Relaxed surfaces of RbCu3Se2 (C2/m)

Miller indices refer to the conventional cell with roughly a = 15.5 Å, b = 4.1 Å, c = 8.6 Å, beta = 113.0°. A slab's termination, or an adsorbate's site, needn't be the most stable one. Unless it was free, the lattice is the bulk crystal's, which may come from another functional.

A (001) slab (12 Cu, 4 Rb and 8 Se atoms), relaxed in r2SCAN:
24
Lattice="4.0199 0 0 -2.01 7.6341 0 0 0 31.2402" pbc="T T F"
Rb 0 5.116 8.277
Se 2.01 2.741 9.453
Se 2.01 6.811 10.244
Cu 2.01 0.696 10.666
Cu 0 2.747 10.878
Cu 2.01 4.581 11.164
Cu 0 6.156 11.993
Cu 0 0.459 12.32
Cu 2.01 2.486 12.558
Se 0 3.975 13.001
Se 2.01 0.388 13.69
Rb 2.01 5.678 15.236
Rb 0 1.957 16.005
Se 0 7.246 17.551
Se 2.01 3.659 18.24
Cu 0 5.148 18.682
Cu 2.01 7.175 18.92
Cu 2.01 1.478 19.247
Cu 0 3.053 20.077
Cu 2.01 4.887 20.362
Cu 0 6.938 20.574
Se 0 0.824 20.997
Se 0 4.893 21.787
Rb 2.01 2.518 22.963

A (40-1) slab (18 Cu, 6 Rb and 12 Se atoms), relaxed in r2SCAN:
36
Lattice="4.0199 0 0 2.01 16.1379 0 0 0 26.5442" pbc="T T F"
Se 4.02 4.465 7.95
Se 2.01 10.891 8.043
Rb 4.02 7.924 8.791
Rb 2.01 1.677 9.002
Cu 4.02 11.552 8.966
Cu 2.01 13.068 8.969
Cu 2.01 5.083 9.071
Cu 4.02 4.358 10.321
Se 2.01 14.802 10.462
Cu 2.01 11.274 10.596
Cu 4.02 13.362 10.727
Se 2.01 6.363 11.154
Se 4.02 2.558 11.825
Cu 2.01 4.038 11.984
Se 4.02 11.188 11.965
Cu 2.01 13.132 12.358
Cu 4.02 5.668 12.484
Rb 2.01 0.184 13.04
Rb 2.01 8.875 13.504
Cu 4.02 3.392 14.06
Cu 4.02 12.066 14.186
Cu 2.01 5.021 14.56
Se 2.01 14.009 14.579
Se 4.02 6.502 14.719
Se 2.01 2.696 15.39
Cu 2.01 11.835 15.818
Cu 4.02 13.923 15.948
Se 4.02 10.395 16.082
Cu 4.02 4.702 16.223
Cu 2.01 3.976 17.473
Rb 2.01 7.382 17.543
Cu 4.02 12.129 17.575
Cu 2.01 13.645 17.578
Rb 4.02 1.135 17.753
Se 4.02 14.306 18.501
Se 4.02 4.594 18.595

A (111) slab (24 Cu, 8 Rb and 16 Se atoms), relaxed in r2SCAN with the first 22 atoms held:
48
Lattice="7.8943 0 0 -1.9929 9.3026 0 0 0 29.499" pbc="T T F"
Se 0.139 2.717 12.29
Cu 6.004 3.954 12.391
Rb 4.022 9.233 12.457
Cu 3.943 5.398 12.605
Se 1.852 6.556 12.641
Se 4.05 2.747 13.498
Cu 1.959 3.904 13.535
Rb 1.88 0.069 13.683
Cu -0.103 5.349 13.748
Se 5.762 6.585 13.85
Cu -0.355 2.931 14.669
Cu 5.233 4.415 14.83
Se 7.01 0.761 15.649
Cu 4.98 1.998 15.751
Rb 2.998 7.277 15.816
Cu 2.919 3.442 15.964
Se 0.828 4.599 16.001
Se 3.026 0.791 16.858
Cu 0.935 1.948 16.894
Rb -1.137 7.416 17.042
Cu 6.768 3.392 17.108
Se 4.739 4.629 17.209
Cu 1.95 6.77 8.468
Se 1.031 4.706 8.743
Rb 6.957 2.005 8.844
Se 2.89 8.7 9.17
Cu -0.599 6.276 9.361
Cu 4.64 7.161 9.651
Se 5.026 4.755 10.094
Rb 2.856 2.054 10.159
Se -1.148 8.437 10.231
Cu 2.804 5.562 10.402
Cu 1.108 7.617 10.612
Cu 0.529 4.892 11.261
Cu 6.184 6.373 11.559
Cu 6.588 0.974 17.94
Cu 4.349 2.454 18.238
Cu 1.777 9.031 18.887
Cu 2.074 1.784 19.097
Rb 2.022 5.293 19.34
Se 4.033 8.212 19.268
Se -0.148 2.591 19.405
Cu 0.238 0.185 19.848
Cu 5.477 1.07 20.138
Se -0.005 7.949 20.329
Rb 5.815 5.342 20.655
Se 3.847 2.64 20.756
Cu 2.928 0.576 21.031
